Computed properties of Zr3AlTe (Cmcm)

This crystal was derived from Zr3AlS (Cmcm; itself a constructed crystal) by replacing S by Te.

How was it computed?
r2SCAN: meta-GGA DFT (our DFT code), gave the structure
HSE06: hybrid DFT (our DFT code), relaxed for itself
PBEsol: plane-wave DFT (our DFT code), relaxed for itself
PET-OMAD-S: machine-learned potential, relaxed for itself

Computing times, on virtual CPUs of a shared AMD EPYC server
Method | k-points | One run
r2SCAN (our DFT code) | 10×10×4 | 2.7 min on 1 CPU
PBEsol (our DFT code) | 10×10×4 | 92 s on 1 CPU
OFR2 (VASP) | 10×10×4 | not given
r2SCAN+SOC (our DFT code) | 10×10×4 | 3 min on 4 CPUs
HSE06 (our DFT code) | 10×10×4 | 92 s on 16 CPUs
HSEsol (our DFT code) | 10×10×4 | 88 s on 16 CPUs
PET-OMAD-S | n/a | under 1 s on 1 CPU
One run is the wall time to compute the 10-atom cell from scratch, at fixed geometry with those k-points, plus any analysis of its bands, orbitals and charges, which differs between methods.

An atom moved by 1.1 Å as the cell relaxed, so its bonds may not be those that it was built with. The cell's proportions changed by 23% as it relaxed. HSE06 tends to make a metal's bands too wide and its moments too large, so a GGA is often nearer to measurement. The density of states is a broadened average over interpolated bands, and can be 20% or more from the value at the Fermi level itself.

Where are the atoms?
data_Zr3AlTe
_symmetry_space_group_name_H-M 'Cmcm'
_symmetry_Int_Tables_number 63
_cell_length_a 4.112
_cell_length_b 13.478
_cell_length_c 8.844
_cell_angle_alpha 90
_cell_angle_beta 90
_cell_angle_gamma 90
loop_
_atom_site_label
_atom_site_fract_x
_atom_site_fract_y
_atom_site_fract_z
Al1 0 0.2254 0.25
Te1 0 0 0
Zr1 0 0.1416 0.75
Zr2 0 0.6603 0.033

What does the calculation predict?
Property | r2SCAN | HSE06 | PBEsol | PET-OMAD-S
Formation energy (eV/atom) | −0.468 | −0.478 | −0.392 | −0.405
Volume per atom (Å³) | 24.51 | 24.13 | 23.51 | 23.67
Bulk modulus (GPa) | 81 | n/a | 85 | 82
Density of states at E_F (states/eV per atom) | 0.75 | 0.56 | 0.74 | n/a
Shear modulus (GPa) | 31 | n/a | 32 | 33
Debye temperature from elasticity (K) | 266 | n/a | 267 | 271
Highest phonon at Γ (cm⁻¹) | n/a | n/a | 342 | 353

It has no band gap in r2SCAN, and the states at the Fermi level are mainly Zr d. It has none in HSE06 or HSEsol either.

What is known of its stability?
At 0 K, PBEsol finds no imaginary vibration at the zone centre, though PET-OMAD-S finds a vibration that is very soft or unstable.